Relaxed surfaces of CaB2C6 (Cmcm)

Miller indices refer to the conventional cell with roughly a = 5.1 Å, b = 9.0 Å, c = 8.8 Å. A slab's termination, or an adsorbate's site, needn't be the most stable one. Unless it was free, the lattice is the bulk crystal's, which may come from another functional.

A (001) slab (16 B, 48 C and 8 Ca atoms), relaxed in r2SCAN:
72
Lattice="5.1796 0 0 0.0347 8.9513 0 0 0 32.7944" pbc="T T F"
Ca 0.008 0.037 7.77
B 3.978 3.768 9.627
B 2.689 6.008 9.631
C 0.113 3.05 9.683
C 2.629 2.996 9.683
C 1.35 3.756 9.657
C 1.343 5.235 9.671
C 4.009 5.276 9.676
C 0.073 5.975 9.71
C 2.722 7.509 9.709
C 1.393 0.804 9.802
C 3.91 0.773 9.788
C 2.636 1.535 9.752
B 0.078 1.566 9.794
C 0.063 7.468 9.765
B 1.42 8.236 9.789
C 3.949 8.221 9.775
Ca 2.629 4.483 11.883
Ca 5.197 8.942 11.988
B 2.517 2.918 14.144
C 1.202 3.667 14.131
C 3.864 3.7 14.146
B 1.217 5.18 14.135
C 3.859 5.194 14.149
C 1.253 0.719 14.197
B 3.788 0.705 14.211
C 2.483 1.427 14.187
C 5.143 1.475 14.192
C 5.136 2.952 14.156
C 5.09 5.901 14.162
C 2.571 5.95 14.154
C 2.564 7.426 14.192
B 5.124 7.392 14.202
C 3.809 8.142 14.217
C 1.292 8.175 14.202
Ca 0.013 0.005 16.428
Ca 2.594 4.471 16.366
C 3.923 0.775 18.649
C 2.651 1.524 18.638
C 0.124 3.049 18.608
C 2.644 3 18.602
C 1.355 3.756 18.597
B 3.998 3.77 18.584
C 1.35 5.251 18.593
C 4.012 5.285 18.577
C 0.078 6.001 18.603
B 2.697 6.035 18.592
C 0.071 7.477 18.64
C 2.731 7.526 18.633
C 3.962 8.232 18.645
C 1.405 0.809 18.664
B 0.09 1.557 18.65
B 1.425 8.247 18.66
Ca 2.624 4.485 20.807
Ca 5.192 8.944 20.912
B 2.529 2.91 23
C 5.151 2.941 23.042
C 1.214 3.672 22.993
C 3.877 3.703 23.007
B 1.221 5.191 23.005
C 3.872 5.206 23.019
C 2.578 5.959 23.03
C 1.257 0.72 23.137
C 2.494 1.426 23.111
C 5.158 1.48 23.111
C 5.099 5.918 23.086
C 2.569 7.452 23.085
C 1.298 8.192 23.124
C 3.812 8.151 23.118
B 3.808 0.707 23.168
B 5.133 7.419 23.163
Ca 2.599 4.439 25.025

A (001) slab (8 B, 24 C and 4 Ca atoms), relaxed in r2SCAN with the first 18 atoms held:
36
Lattice="5.1623 0 0 2.5811 4.4907 0 0 0 30.5726" pbc="T T F"
B 1.305 0.854 11.954
B 3.857 0.854 11.954
C 2.581 1.627 11.954
C 5.162 1.621 11.954
C 2.581 3.046 11.954
C 5.162 3.057 11.954
C 3.879 3.787 11.954
C 6.446 3.787 11.954
Ca 0 0 14.175
C 1.298 0.704 16.397
C 3.864 0.704 16.397
C 2.581 1.433 16.397
C 5.162 1.445 16.397
C 2.581 2.87 16.397
C 5.162 2.864 16.397
B 3.886 3.637 16.397
B 6.438 3.637 16.397
Ca 0 0 18.619
C 1.294 0.705 7.495
C 3.868 0.705 7.495
C 2.581 1.434 7.53
C 5.162 1.438 7.463
C 2.581 2.855 7.54
C 5.162 2.851 7.451
B 3.877 3.655 7.451
B 6.448 3.655 7.451
Ca 2.581 4.49 9.704
B 1.305 0.855 20.867
B 3.857 0.855 20.867
C 2.581 1.628 20.876
C 5.162 1.621 20.867
C 2.581 3.047 20.866
C 5.162 3.058 20.881
C 3.878 3.788 20.874
C 6.446 3.788 20.874
Ca 5.162 0.002 23.037
